Relaxed surfaces of V2MnSi6 (C222)

Miller indices refer to the conventional cell with roughly a = 4.5 Å, b = 7.8 Å, c = 6.4 Å. A slab's termination, or an adsorbate's site, needn't be the most stable one. Unless it was free, the lattice is the bulk crystal's, which may come from another functional.

A (001) slab with O added as an adsorbate (Mn6OSi36V12, net moment 13.8 μB), relaxed in r2SCAN with the first 27 atoms held:
55
Lattice="6.6476 3.8837 0 -6.6476 3.8837 0 0 0 25.137" pbc="T T F"
Si -1.106 0.68 6.007
Si -1.11 3.203 6.007
Si 3.321 3.203 6.007
Si -3.321 4.564 6.007
Si 1.11 4.564 6.007
Si 1.106 7.087 6.007
V -3.324 1.942 6.089
V 1.108 1.942 6.089
V -1.108 5.825 6.089
V -1.108 1.942 8.2
V 3.324 1.942 8.2
Si -3.331 3.255 8.166
Si 1.101 3.255 8.166
Si 5.532 3.255 8.166
Si -5.532 4.512 8.166
Si -1.101 4.512 8.166
Si 3.331 4.512 8.166
V 1.108 5.825 8.2
Mn 0 0 10.28
Si -4.432 2.611 10.28
Si 0 2.611 10.28
Si 4.432 2.611 10.28
Mn -2.216 3.884 10.28
Mn 2.216 3.884 10.28
Si -4.432 5.156 10.28
Si 0 5.156 10.28
Si 4.432 5.156 10.28
V -3.322 1.94 12.35
V 1.096 1.93 12.348
Si -5.528 3.247 12.401
Si -1.102 3.239 12.396
Si 3.33 3.244 12.376
Si -3.337 4.519 12.386
Si 1.096 4.516 12.384
Si 5.528 4.52 12.405
V -1.105 5.832 12.355
V 3.318 1.946 14.5
Si -3.371 3.229 14.492
Si 1.082 3.228 14.483
Si 5.504 3.239 14.534
Si -5.511 4.529 14.526
Si -1.062 4.538 14.496
Si 3.355 4.524 14.482
V 1.129 5.789 14.518
V -1.126 1.962 14.564
Mn 2.219 3.87 16.539
Mn -2.259 3.969 16.452
Mn 0.025 7.726 16.458
Si 0.044 2.513 16.723
Si -4.494 2.628 16.705
Si -4.406 5.182 16.677
Si 4.415 5.185 16.728
Si -0.017 5.254 16.705
Si -2.231 6.457 16.673
O -0.83 1.41 17.794

A (001) slab with O added as an adsorbate (Mn6OSi36V12, net moment 13.4 μB), relaxed in r2SCAN with the first 27 atoms held:
55
Lattice="6.6476 3.8837 0 -6.6476 3.8837 0 0 0 25.137" pbc="T T F"
Si -2.187 1.326 5.933
Si 2.245 1.326 5.933
Si -0.029 2.558 5.933
Si 0.029 5.21 5.933
Si -2.245 6.441 5.933
Si 2.187 6.441 5.933
Mn 0 0 6.182
Mn -2.216 3.884 6.182
Mn 2.216 3.884 6.182
V -1.108 1.942 8.128
V 3.324 1.942 8.128
Si -3.362 3.239 8.125
Si 1.07 3.239 8.125
Si 5.502 3.239 8.125
Si -5.502 4.528 8.125
Si -1.07 4.528 8.125
Si 3.362 4.528 8.125
V 1.108 5.825 8.128
V -3.324 1.942 10.28
V 1.108 1.942 10.28
Si -5.527 3.243 10.251
Si -1.095 3.243 10.251
Si 3.337 3.243 10.251
Si -3.337 4.524 10.251
Si 1.095 4.524 10.251
Si 5.527 4.524 10.251
V -1.108 5.825 10.28
Mn -0.001 0.003 12.351
Si -4.427 2.609 12.362
Si -0.003 2.601 12.361
Si 4.43 2.61 12.353
Mn -2.215 3.876 12.351
Mn 2.218 3.886 12.352
Si -4.432 5.161 12.354
Si 0.003 5.159 12.356
Si 4.428 5.161 12.364
V 3.325 1.945 14.43
V 1.104 5.826 14.437
V -1.107 1.943 14.465
Si 5.533 3.241 14.458
Si -3.328 3.258 14.478
Si 1.101 3.264 14.456
Si -5.538 4.51 14.454
Si -1.104 4.531 14.458
Si 3.333 4.509 14.483
V 1.165 1.944 16.508
Si 3.347 3.201 16.633
Si -1.107 3.26 16.627
Si 1.127 4.545 16.631
Si 5.537 4.516 16.627
Si -3.291 4.571 16.624
V -1.093 5.825 16.563
V 3.306 5.829 16.565
Si 1.121 7.105 16.617
O -1.592 1.95 17.761
